Relaxed structures from a DFT study of these cases:
- tetrakis(dimethylamido)hafnium adsorbed on a full inhibitor layer of trimethoxy(phenyl)silane (bound by SiPh(OMe)3 + H* → SiC8H11O2* + CH4O; 2.5 per nm²) on amorphous HfO2 with 6.7 OH per nm²
- the reaction Hf(NMe2)4 → HfC8H24N4(H)* (in which the surface's O-H bond parts, with what it took from the surface in brackets; Hf(NMe2)4 = tetrakis(dimethylamido)hafnium) at a full inhibitor layer of trimethoxy(phenyl)silane (bound by SiPh(OMe)3 + H* → SiC8H11O2* + CH4O; 2.5 per nm²) on amorphous HfO2 with 6.7 OH per nm²
- the reaction O-[C8H11O2Si]* + Hf(NMe2)4 → O-Hf(NMe2)3* + [C8H11O2Si]NMe2* (Hf(NMe2)4 = tetrakis(dimethylamido)hafnium) at a full inhibitor layer of trimethoxy(phenyl)silane (bound by SiPh(OMe)3 + H* → SiC8H11O2* + CH4O; 2.5 per nm²) on amorphous HfO2 with 6.7 OH per nm²
- the reaction O-H* + Hf(NMe2)4 → O-Hf(NMe2)3* + HNMe2 (Hf(NMe2)4 = tetrakis(dimethylamido)hafnium) at a full inhibitor layer of trimethoxy(phenyl)silane (bound by SiPh(OMe)3 + H* → SiC8H11O2* + CH4O; 2.5 per nm²) on amorphous HfO2 with 6.7 OH per nm²
- tetrakis(dimethylamido)hafnium adsorbed on a full inhibitor layer of trimethoxy(phenyl)silane (bound by SiPh(OMe)3 + H* → SiC8H11O2* + CH4O; 2.5 per nm²), less one molecule per cell, on amorphous HfO2 with 6.7 OH per nm²
- the reaction Hf(NMe2)4 → HfC8H24N4(H)* (in which the surface's O-H bond parts, with what it took from the surface in brackets; Hf(NMe2)4 = tetrakis(dimethylamido)hafnium) at a full inhibitor layer of trimethoxy(phenyl)silane (bound by SiPh(OMe)3 + H* → SiC8H11O2* + CH4O; 2.5 per nm²), less one molecule per cell, on amorphous HfO2 with 6.7 OH per nm²
- the reaction O-H* + Hf(NMe2)4 → O-Hf(NMe2)3* + HNMe2 (Hf(NMe2)4 = tetrakis(dimethylamido)hafnium) at a full inhibitor layer of trimethoxy(phenyl)silane (bound by SiPh(OMe)3 + H* → SiC8H11O2* + CH4O; 2.5 per nm²), less one molecule per cell, on amorphous HfO2 with 6.7 OH per nm²
- the reaction O-[C8H11O2Si]* + Hf(NMe2)4 → O-Hf(NMe2)3* + [C8H11O2Si]NMe2* (Hf(NMe2)4 = tetrakis(dimethylamido)hafnium) at a full inhibitor layer of trimethoxy(phenyl)silane (bound by SiPh(OMe)3 + H* → SiC8H11O2* + CH4O; 2.5 per nm²), less one molecule per cell, on amorphous HfO2 with 6.7 OH per nm²

They can include metastable forms and reference structures, such as a clean host or a free molecule. Learned potentials proposed many of the starting structures, and made any amorphous part.

A slab (C32H68Hf29N4O69Si3), relaxed in r2SCAN+rVV10 with the first 49 atoms held:
205
Lattice="11.0452 0 0 -0.3012 10.8186 0 0 0 35" pbc="T T F"
H 3.936 6.808 6
O 4.147 7.473 6.655
H 0.503 1.544 7.021
H 2.618 3.776 7.005
O 1.034 0.885 7.479
O 1.971 3.436 7.627
H 6.892 8.544 7.691
O 1.544 9.102 7.87
O 9.528 8.735 8.066
Hf 3.057 7.979 8.209
H 4.377 10.627 8.22
O 2.018 6.307 8.3
O 4.565 9.685 8.311
O 6.901 8.257 8.61
Hf -0.088 9.996 8.559
O 10.165 4.413 8.75
Hf 2.333 1.742 8.914
O 4.261 1.958 8.916
Hf 1.026 4.792 8.981
H 6.879 6.044 8.958
O 9.872 0.572 9.287
O 6.962 5.309 9.578
O 7.571 2.533 9.751
Hf 8.725 8.243 9.782
O 1.72 0.124 9.932
Hf 5.617 9.168 10.042
O 1.548 3.061 10.13
Hf 8.717 4.309 10.109
O 3.958 7.954 10.117
Hf 5.618 2.347 10.356
O 9.403 6.454 10.389
O 10.53 9.066 10.431
O 5.564 0.263 10.567
Hf 8.797 1.012 10.78
O 7.66 9.826 10.836
O 0.983 5.385 10.872
O 5.046 4.194 10.951
O 6.887 7.56 10.973
O 9.74 2.813 11.216
Hf 6.206 5.764 11.69
O 1.466 8.172 11.661
Hf 0.733 10.249 11.7
Hf -0.152 6.857 11.828
Hf 0.517 3.438 11.92
O 7.726 4.499 11.956
O 4.279 2.079 12.061
O 6.846 1.814 12.203
Hf 3.387 7.977 12.179
O 5.192 9.052 12.168
O 9.955 0.162 12.269
O 0.981 1.47 12.33
O 4.175 6.114 12.332
O 10.289 5.031 12.585
O 2.812 10.178 12.56
Hf 5.164 0.309 12.651
Hf 4.008 4.008 12.729
Hf 7.385 8.688 12.748
O 9.406 8.104 12.761
O 2.094 3.807 13.179
O 6.788 6.859 13.483
O 6.683 10.452 13.493
Hf 7.465 3.124 13.639
O 5.732 4.208 13.617
O 0.46 9.91 13.723
O 0.376 6.868 13.891
Hf 10.801 1.071 13.987
O -0.061 3.157 14.22
O 3.009 8.105 14.225
O 8.866 1.735 14.251
O 4.411 0.274 14.547
Hf 10.195 5.153 14.567
Hf 10.158 8.594 14.719
Hf 2.274 10.1 14.716
O 8.271 4.665 14.822
H 5.747 4.942 14.835
O 7.981 8.789 14.83
O 3.172 5.121 15.005
Hf 7.926 0.136 15.131
O 1.59 1.218 15.076
O 6.573 1.859 15.146
Hf 1.865 3.355 15.197
Hf 1.92 6.802 15.361
Hf 7.366 6.755 15.449
O 9.655 10.536 15.414
O 3.85 2.815 15.523
O 9.432 6.853 15.572
O 0.731 5.064 15.807
O 5.814 5.407 15.751
O 0.959 8.572 15.843
Hf 4.987 1.294 16.223
O 6.137 8.016 16.504
H 9.88 2.987 16.609
H 6.145 9.609 16.724
O 3.069 10.431 16.675
O 6.284 10.614 16.673
Hf 4.223 4.689 16.778
H 0.274 1.967 16.934
H 5.326 7.635 16.861
O 3.165 6.602 17.007
H 0.359 10.232 17.336
C 10.473 2.498 17.391
O 2.354 3.741 17.427
O 5.332 2.998 17.5
O 7.73 6.064 17.801
H 3.277 7.196 17.76
H 9.855 1.722 17.851
H 9.744 5.528 17.905
H 9.419 7.268 18.042
H 5.948 3.093 18.232
C 9.07 6.273 18.319
Si 3.119 10.238 18.261
H 8.257 3.413 18.389
O 10.88 3.43 18.362
O 5.144 5.572 18.398
C 0.327 10.275 18.417
O 4.546 0.622 18.526
H 9.243 10.05 18.468
Si 1.334 4.017 18.656
O 3.773 8.796 18.704
O 1.18 5.628 18.931
Si 6.59 5.786 19.017
H 6.498 0.359 19.131
H 6.193 8.766 19.089
C 10.147 10.155 19.061
C 1.511 10.416 19.152
C 7.987 3.335 19.437
H 9.063 6.184 19.407
H 7.916 8.514 19.425
C 5.537 0.663 19.552
H 9.149 1.551 19.743
H 4.005 3.257 19.803
C 6.905 8.375 19.818
H 5.611 1.679 19.939
H 3.983 7.138 19.882
C 7.175 4.319 20.013
H 0.451 7.222 19.979
C 3.655 8.171 19.988
O 6.667 7.008 20.101
C 8.491 2.282 20.194
C 0.717 6.176 20.154
C 1.902 3.26 20.259
H 2.623 8.201 20.341
C 10.084 10.171 20.449
H 4.972 10.812 20.371
H 10.879 5.651 20.534
C 1.423 10.471 20.549
C 3.252 3.05 20.558
H 4.301 8.667 20.719
H 6.816 8.929 20.757
H 1.494 6.127 20.925
H 9.127 10.059 20.947
H 10.948 3.128 21.055
H 2.317 10.62 21.149
C 0.2 10.346 21.194
C 0.961 2.994 21.263
C 6.869 4.201 21.378
C 8.187 2.189 21.544
H 9.175 7.663 21.654
C 3.645 2.584 21.807
H 6.265 4.961 21.865
H 4.698 2.432 22.015
H 4.043 5.452 21.993
H 8.604 1.383 22.14
C 7.369 3.148 22.136
H 8.325 6.2 22.161
H 0.154 10.386 22.277
H 3.848 7.172 22.372
H 5.024 0.159 22.488
C 1.351 2.547 22.52
C 8.841 7.086 22.529
C 2.698 2.338 22.794
C 3.918 6.175 22.812
H 6.409 10.659 22.922
H 9.747 6.766 23.068
H 8.919 9.755 23.149
H 7.138 3.085 23.194
H 0.602 2.356 23.282
H 2.951 5.947 23.291
C 5.389 10.688 23.313
N 7.971 7.861 23.383
H 2.946 9.621 23.428
H 3.011 1.985 23.771
H 5.122 4.008 23.818
N 5.008 6.121 23.77
C 8.642 9.029 23.927
N 5.008 9.413 23.87
H 5.637 0.684 24.056
Hf 6.138 7.751 24.247
C 3.617 9.408 24.276
C 5.011 4.866 24.495
H 9.56 8.759 24.472
H 7.995 9.56 24.643
H 3.328 8.431 24.678
H 4.067 4.715 25.043
H 3.41 10.162 25.052
H 5.829 4.841 25.219
H 8.444 6.799 26.036
N 6.507 7.581 26.245
C 7.736 7.078 26.82
H 4.644 8.366 26.823
C 5.562 7.969 27.268
H 7.557 6.187 27.442
H 8.222 7.826 27.466
H 5.28 7.119 27.908
H 5.971 8.75 27.927

A slab (C32H68Hf29N4O69Si3), relaxed in r2SCAN+rVV10 with the first 49 atoms held:
205
Lattice="11.0452 0 0 -0.3012 10.8186 0 0 0 35" pbc="T T F"
H 3.936 6.808 6
O 4.147 7.473 6.655
H 0.503 1.544 7.021
H 2.618 3.776 7.005
O 1.034 0.885 7.479
O 1.971 3.436 7.627
H 6.892 8.544 7.691
O 1.544 9.102 7.87
O 9.528 8.735 8.066
Hf 3.057 7.979 8.209
H 4.377 10.627 8.22
O 2.018 6.307 8.3
O 4.565 9.685 8.311
O 6.901 8.257 8.61
Hf -0.088 9.996 8.559
O 10.165 4.413 8.75
Hf 2.333 1.742 8.914
O 4.261 1.958 8.916
Hf 1.026 4.792 8.981
H 6.879 6.044 8.958
O 9.872 0.572 9.287
O 6.962 5.309 9.578
O 7.571 2.533 9.751
Hf 8.725 8.243 9.782
O 1.72 0.124 9.932
Hf 5.617 9.168 10.042
O 1.548 3.061 10.13
Hf 8.717 4.309 10.109
O 3.958 7.954 10.117
Hf 5.618 2.347 10.356
O 9.403 6.454 10.389
O 10.53 9.066 10.431
O 5.564 0.263 10.567
Hf 8.797 1.012 10.78
O 7.66 9.826 10.836
O 0.983 5.385 10.872
O 5.046 4.194 10.951
O 6.887 7.56 10.973
O 9.74 2.813 11.216
Hf 6.206 5.764 11.69
O 1.466 8.172 11.661
Hf 0.733 10.249 11.7
Hf -0.152 6.857 11.828
Hf 0.517 3.438 11.92
O 7.726 4.499 11.956
O 4.279 2.079 12.061
O 6.846 1.814 12.203
Hf 3.387 7.977 12.179
O 5.192 9.052 12.168
O 9.957 0.162 12.269
O 0.981 1.471 12.332
O 4.174 6.114 12.333
O 10.29 5.03 12.583
O 2.815 10.18 12.563
Hf 5.157 0.307 12.653
Hf 4.005 4.008 12.724
Hf 7.385 8.692 12.745
O 9.406 8.105 12.757
O 2.092 3.808 13.183
O 6.788 6.858 13.472
O 6.678 10.453 13.496
Hf 7.466 3.122 13.637
O 5.729 4.202 13.611
O 0.462 9.911 13.724
O 0.381 6.868 13.89
Hf 10.801 1.072 13.991
O 8.864 1.732 14.248
O -0.062 3.156 14.228
O 3.001 8.107 14.227
O 4.41 0.277 14.556
Hf 10.196 5.153 14.564
Hf 10.156 8.598 14.714
Hf 2.271 10.105 14.726
O 8.271 4.666 14.815
H 5.744 4.927 14.824
O 7.982 8.79 14.826
O 3.166 5.126 15.014
Hf 7.924 0.134 15.134
O 1.591 1.221 15.08
O 6.576 1.862 15.154
Hf 1.867 3.357 15.203
Hf 7.364 6.748 15.433
Hf 1.916 6.808 15.37
O 9.653 10.536 15.414
O 3.853 2.82 15.529
O 9.431 6.856 15.553
O 5.813 5.397 15.738
O 0.727 5.063 15.811
O 0.95 8.575 15.853
Hf 4.989 1.303 16.229
O 6.097 8.001 16.449
H 9.87 2.93 16.663
H 5.247 7.632 16.721
H 6.123 9.611 16.71
O 3.063 10.421 16.689
O 6.279 10.611 16.677
Hf 4.228 4.702 16.778
H 0.25 1.896 17
O 3.204 6.639 16.992
O 2.356 3.745 17.428
C 10.463 2.451 17.452
O 5.34 3.015 17.504
H 0.287 10.026 17.515
H 9.756 5.457 17.706
O 7.76 6.051 17.724
H 3.309 7.226 17.754
H 9.834 1.703 17.945
H 9.496 7.178 18.043
H 5.978 3.131 18.213
C 9.12 6.171 18.22
Si 3.1 10.265 18.278
O 10.894 3.399 18.397
O 5.164 5.602 18.386
O 4.525 0.656 18.52
H 8.221 3.444 18.515
Si 1.316 4.084 18.627
H 7.69 8.516 18.55
C 0.309 10.235 18.579
O 1.099 5.706 18.741
O 3.731 8.817 18.74
H 9.237 10.005 18.793
Si 6.614 5.898 18.958
H 6.084 9.024 19.048
C 1.528 10.509 19.212
H 6.413 0.518 19.334
H 9.141 5.956 19.289
C 10.17 10.203 19.307
C 6.999 8.544 19.395
C 5.406 0.817 19.63
C 7.943 3.451 19.566
H 0.657 7.449 19.7
H 5.409 1.86 19.94
H 4.004 3.597 19.939
C 0.824 6.397 19.945
O 6.733 7.241 19.887
H 9.004 1.631 19.984
H 3.875 7.198 19.983
C 7.186 4.515 20.072
C 3.718 8.273 20.066
H 7.443 9.13 20.203
C 1.883 3.515 20.309
C 8.392 2.427 20.391
H -0.068 6.008 20.444
H 5.08 0.204 20.472
H 2.767 8.475 20.561
C 1.518 10.774 20.589
C 3.228 3.404 20.676
H 1.657 6.318 20.65
H 4.535 8.693 20.657
C 10.184 10.42 20.68
H 10.907 3.356 21.039
H 2.738 0.211 21.109
H 9.285 7.613 21.171
C 0.914 3.291 21.297
H 9.268 10.358 21.26
C 0.337 10.72 21.318
C 6.885 4.509 21.44
C 8.087 2.441 21.746
H 6.307 5.325 21.865
C 3.592 3.052 21.972
H 0.578 8.122 22.112
H 6.195 10.638 22.142
H 4.641 2.954 22.229
H 9.316 6.151 22.185
C 9.082 7.228 22.181
C 7.33 3.487 22.269
H 7.998 7.311 22.337
H 6.542 8.905 22.268
H 0.657 0.087 22.385
H 8.444 1.645 22.393
C 1.272 2.969 22.6
C 6.236 9.785 22.84
C 2.615 2.837 22.938
C 0.203 7.759 23.079
H 0.474 6.695 23.158
N 9.82 7.943 23.201
H 5.206 9.607 23.191
H 0.503 2.807 23.348
H 7.096 3.511 23.328
H 0.726 8.304 23.868
N 7.14 10.046 23.936
H 2.899 2.573 23.951
H 6.853 1.255 24.12
H 10.206 0.519 24.166
Hf 8.694 8.866 24.603
C 6.972 0.347 24.729
H 9.108 5.774 25.03
H 0.691 0.442 25.051
H 5.989 0.141 25.184
C 10.642 0.406 25.168
H 7.436 5.325 25.419
H 7.672 0.576 25.538
H 10.344 1.294 25.747
C 8.285 5.957 25.724
N 7.929 7.359 25.731
N 9.896 9.992 25.788
H 5.918 7.053 26.333
C 6.814 7.625 26.618
H 6.545 8.686 26.599
H 8.597 5.615 26.722
H 0.471 9.815 27.131
C 10.416 9.83 27.125
H 10.061 8.893 27.556
H 7.053 7.363 27.659
H 10.101 10.652 27.786

A slab (C32H68Hf29N4O69Si3), relaxed in r2SCAN+rVV10 with the first 49 atoms held:
205
Lattice="11.0452 0 0 -0.3012 10.8186 0 0 0 35" pbc="T T F"
H 3.936 6.808 6
O 4.147 7.473 6.655
H 0.503 1.544 7.021
H 2.618 3.776 7.005
O 1.034 0.885 7.479
O 1.971 3.436 7.627
H 6.892 8.544 7.691
O 1.544 9.102 7.87
O 9.528 8.735 8.066
Hf 3.057 7.979 8.209
H 4.377 10.627 8.22
O 2.018 6.307 8.3
O 4.565 9.685 8.311
O 6.901 8.257 8.61
Hf -0.088 9.996 8.559
O 10.165 4.413 8.75
Hf 2.333 1.742 8.914
O 4.261 1.958 8.916
Hf 1.026 4.792 8.981
H 6.879 6.044 8.958
O 9.872 0.572 9.287
O 6.962 5.309 9.578
O 7.571 2.533 9.751
Hf 8.725 8.243 9.782
O 1.72 0.124 9.932
Hf 5.617 9.168 10.042
O 1.548 3.061 10.13
Hf 8.717 4.309 10.109
O 3.958 7.954 10.117
Hf 5.618 2.347 10.356
O 9.403 6.454 10.389
O 10.53 9.066 10.431
O 5.564 0.263 10.567
Hf 8.797 1.012 10.78
O 7.66 9.826 10.836
O 0.983 5.385 10.872
O 5.046 4.194 10.951
O 6.887 7.56 10.973
O 9.74 2.813 11.216
Hf 6.206 5.764 11.69
O 1.466 8.172 11.661
Hf 0.733 10.249 11.7
Hf -0.152 6.857 11.828
Hf 0.517 3.438 11.92
O 7.726 4.499 11.956
O 4.279 2.079 12.061
O 6.846 1.814 12.203
Hf 3.387 7.977 12.179
O 5.192 9.052 12.168
O 9.955 0.161 12.269
O 0.98 1.471 12.331
O 4.176 6.113 12.332
O 10.291 5.03 12.586
O 2.812 10.179 12.559
Hf 5.162 0.309 12.651
Hf 4.008 4.008 12.728
Hf 7.384 8.689 12.747
O 9.405 8.103 12.76
O 2.093 3.805 13.182
O 6.787 6.858 13.483
O 6.683 10.452 13.494
Hf 7.464 3.123 13.64
O 5.73 4.204 13.619
O 0.458 9.909 13.721
O 0.375 6.869 13.89
Hf 10.8 1.071 13.989
O -0.063 3.156 14.226
O 3.011 8.104 14.223
O 8.865 1.733 14.25
O 4.412 0.272 14.548
Hf 10.195 5.153 14.568
Hf 10.156 8.593 14.716
Hf 2.272 10.1 14.715
O 8.271 4.665 14.822
H 5.746 4.939 14.836
O 7.98 8.787 14.829
O 3.174 5.119 15.004
Hf 7.926 0.135 15.132
O 1.59 1.217 15.074
O 6.571 1.857 15.146
Hf 1.865 3.356 15.198
Hf 1.922 6.802 15.36
Hf 7.366 6.753 15.449
O 9.655 10.534 15.415
O 3.848 2.812 15.529
O 9.432 6.853 15.573
O 0.734 5.065 15.805
O 5.814 5.406 15.751
O 0.961 8.573 15.84
Hf 4.987 1.292 16.224
O 6.137 8.015 16.503
H 9.917 2.876 16.598
H 6.144 9.607 16.723
O 3.066 10.429 16.676
O 6.283 10.613 16.675
Hf 4.223 4.688 16.779
H 5.328 7.634 16.862
H 0.327 1.913 17.01
O 3.167 6.605 17.005
C 10.506 2.449 17.419
O 2.355 3.749 17.431
H 0.351 10.147 17.363
O 5.334 2.998 17.501
O 7.726 6.06 17.805
H 3.283 7.205 17.752
H 9.896 1.692 17.917
H 9.743 5.536 17.907
H 9.408 7.275 18.049
H 5.958 3.095 18.225
O 10.871 3.456 18.334
C 9.065 6.277 18.323
Si 3.117 10.233 18.261
H 8.278 3.408 18.412
O 5.142 5.572 18.4
C 0.325 10.225 18.442
O 4.538 0.621 18.529
H 9.242 9.991 18.518
Si 1.324 4.035 18.649
O 3.777 8.792 18.695
O 1.163 5.645 18.916
Si 6.588 5.78 19.02
H 6.246 8.751 19.064
C 10.151 10.118 19.099
H 6.478 0.328 19.159
C 1.514 10.402 19.162
H 9.059 6.184 19.411
C 7.994 3.331 19.457
H 7.947 8.501 19.502
C 5.521 0.664 19.562
H 9.16 1.554 19.786
H 3.986 3.237 19.791
C 6.915 8.363 19.835
H 5.615 1.688 19.924
H 3.983 7.137 19.879
C 7.169 4.313 20.018
H 0.469 7.256 19.96
C 3.667 8.174 19.984
C 0.721 6.208 20.14
O 6.663 6.997 20.11
C 8.493 2.284 20.225
C 1.886 3.281 20.257
H 2.641 8.217 20.35
H 5.232 0.024 20.396
H 10.879 5.698 20.532
C 10.098 10.178 20.487
C 3.233 3.051 20.551
C 1.437 10.497 20.558
H 4.328 8.668 20.704
H 6.773 8.924 20.764
H 1.505 6.152 20.904
H 9.146 10.077 20.997
H 10.934 3.192 21.062
H 2.333 10.67 21.146
C 0.219 10.38 21.217
C 0.944 3.04 21.267
C 6.844 4.197 21.38
C 8.173 2.195 21.572
H 9.234 7.667 21.696
C 3.625 2.59 21.804
H 6.228 4.954 21.856
H 4.675 2.423 22.011
H 4.012 5.504 21.976
C 7.341 3.151 22.149
H 8.327 6.21 22.119
H 8.588 1.395 22.176
H 0.182 10.455 22.298
H 3.864 7.228 22.363
H 5.224 0.204 22.509
C 1.332 2.599 22.527
C 8.873 7.055 22.536
C 2.677 2.369 22.797
C 3.902 6.227 22.798
H 6.578 10.581 22.949
H 9.762 6.674 23.063
H 7.095 3.091 23.204
H 8.995 9.702 23.224
H 0.584 2.429 23.293
H 2.927 6.024 23.271
C 5.559 10.67 23.334
N 8.023 7.816 23.423
H 3.054 9.78 23.416
H 2.988 2.022 23.776
H 5.061 4.024 23.808
N 4.984 6.139 23.761
N 5.09 9.409 23.857
C 8.711 8.963 23.989
H 5.855 0.65 24.096
Hf 6.178 7.718 24.257
C 3.701 9.491 24.261
C 4.948 4.883 24.483
H 9.628 8.67 24.523
H 3.341 8.523 24.626
H 8.074 9.488 24.72
H 3.986 4.746 25.005
H 3.542 10.233 25.06
H 5.746 4.844 25.229
H 8.556 7.175 26.248
N 6.483 7.484 26.259
H 4.426 7.719 26.63
C 7.729 7.264 26.956
C 5.366 7.575 27.174
H 7.699 6.338 27.552
H 7.963 8.085 27.653
H 5.258 6.658 27.774
H 5.472 8.416 27.877

A slab (C24H44Hf28O69Si3), relaxed in r2SCAN+rVV10 with the first 49 atoms held:
168
Lattice="11.0452 0 0 -0.3012 10.8186 0 0 0 32.5" pbc="T T F"
H 3.936 6.808 6
O 4.147 7.473 6.655
H 0.503 1.544 7.021
H 2.618 3.776 7.005
O 1.034 0.885 7.479
O 1.971 3.436 7.627
H 6.892 8.544 7.691
O 1.544 9.102 7.869
O 9.528 8.735 8.066
Hf 3.057 7.979 8.209
H 4.377 10.627 8.22
O 2.018 6.307 8.3
O 4.565 9.685 8.312
O 6.901 8.257 8.61
Hf -0.088 9.996 8.559
O 10.165 4.413 8.75
Hf 2.333 1.742 8.914
O 4.261 1.958 8.916
Hf 1.026 4.792 8.981
H 6.879 6.044 8.958
O 9.872 0.572 9.287
O 6.962 5.309 9.578
O 7.571 2.533 9.751
Hf 8.725 8.243 9.782
O 1.72 0.124 9.932
Hf 5.617 9.168 10.042
O 1.548 3.061 10.13
Hf 8.717 4.309 10.109
O 3.958 7.954 10.117
Hf 5.618 2.347 10.356
O 9.403 6.454 10.389
O 10.53 9.066 10.431
O 5.564 0.263 10.567
Hf 8.797 1.012 10.78
O 7.66 9.826 10.836
O 0.983 5.385 10.872
O 5.046 4.194 10.951
O 6.887 7.56 10.973
O 9.74 2.813 11.216
Hf 6.206 5.764 11.69
O 1.466 8.172 11.661
Hf 0.733 10.249 11.7
Hf -0.152 6.857 11.828
Hf 0.517 3.438 11.92
O 7.726 4.499 11.956
O 4.279 2.079 12.061
O 6.846 1.814 12.203
Hf 3.387 7.977 12.179
O 5.192 9.052 12.168
O 9.955 0.162 12.27
O 0.98 1.47 12.332
O 4.174 6.114 12.332
O 10.29 5.031 12.584
O 2.813 10.179 12.562
Hf 5.16 0.308 12.652
Hf 4.007 4.008 12.727
Hf 7.385 8.69 12.747
O 9.406 8.105 12.76
O 2.093 3.805 13.181
O 6.788 6.859 13.479
O 6.681 10.451 13.497
Hf 7.464 3.122 13.64
O 5.73 4.204 13.615
O 0.461 9.91 13.724
O 0.378 6.868 13.888
Hf 10.799 1.071 13.989
O -0.062 3.156 14.224
O 3.01 8.105 14.225
O 8.864 1.732 14.252
O 4.411 0.273 14.553
Hf 10.195 5.152 14.566
Hf 10.159 8.595 14.716
Hf 2.273 10.1 14.72
O 8.272 4.663 14.818
H 5.75 4.935 14.829
O 7.982 8.789 14.83
O 3.174 5.118 15.003
Hf 7.923 0.135 15.135
O 1.589 1.218 15.079
O 6.571 1.858 15.152
Hf 1.866 3.355 15.199
Hf 1.921 6.801 15.358
Hf 7.365 6.755 15.443
O 9.654 10.535 15.416
O 3.851 2.813 15.528
O 9.432 6.852 15.561
O 5.818 5.4 15.745
O 0.733 5.064 15.806
O 0.959 8.57 15.845
Hf 4.985 1.292 16.23
O 6.11 8.014 16.471
H 9.883 2.971 16.626
H 6.133 9.61 16.721
O 3.066 10.428 16.684
O 6.281 10.614 16.684
Hf 4.228 4.689 16.774
H 5.277 7.636 16.779
H 0.273 1.956 16.973
O 3.178 6.608 16.997
C 10.473 2.497 17.419
O 2.356 3.749 17.426
H 0.324 10.255 17.352
O 5.325 2.995 17.509
H 3.282 7.205 17.749
O 7.749 6.087 17.761
H 9.852 1.736 17.898
H 9.759 5.537 17.887
H 9.446 7.282 17.996
H 5.952 3.099 18.23
C 9.088 6.295 18.285
Si 3.094 10.233 18.271
H 8.224 3.405 18.408
O 10.882 3.45 18.369
O 5.163 5.582 18.384
C 0.299 10.284 18.434
O 4.513 0.62 18.55
H 9.217 10.061 18.492
Si 1.338 4.037 18.654
O 3.734 8.783 18.711
O 1.188 5.652 18.913
Si 6.61 5.837 18.984
H 6.097 8.794 18.98
C 10.123 10.156 19.083
H 7.844 8.603 19.203
C 1.487 10.414 19.163
H 6.406 0.355 19.314
H 9.069 6.223 19.374
C 7.956 3.364 19.46
C 5.43 0.722 19.636
C 6.868 8.453 19.671
H 9.016 1.523 19.797
H 5.512 1.766 19.936
H 4.018 3.522 19.939
H 3.892 7.096 19.858
C 7.198 4.4 20.016
O 6.692 7.093 20.026
H 0.428 7.234 19.957
C 3.623 8.144 19.989
C 0.707 6.192 20.134
C 8.407 2.303 20.237
C 1.9 3.307 20.273
H 2.607 8.223 20.374
H 5.084 0.143 20.495
H 10.874 5.653 20.505
C 10.067 10.145 20.472
C 3.246 3.232 20.647
H 6.824 9.047 20.588
C 1.405 10.457 20.561
H 4.32 8.594 20.701
H 1.479 6.152 20.909
H 10.929 2.984 20.956
H 9.117 10.013 20.978
C 0.936 2.947 21.223
C 0.186 10.317 21.211
H 2.3 10.604 21.16
C 6.899 4.332 21.384
C 8.1 2.254 21.591
H 6.325 5.129 21.845
C 3.615 2.798 21.916
H 8.464 1.432 22.199
H 4.664 2.738 22.18
C 7.343 3.271 22.164
H 0.147 10.344 22.294
C 1.298 2.536 22.5
C 2.641 2.454 22.847
H 0.531 2.27 23.219
H 7.109 3.242 23.223
H 2.929 2.127 23.84
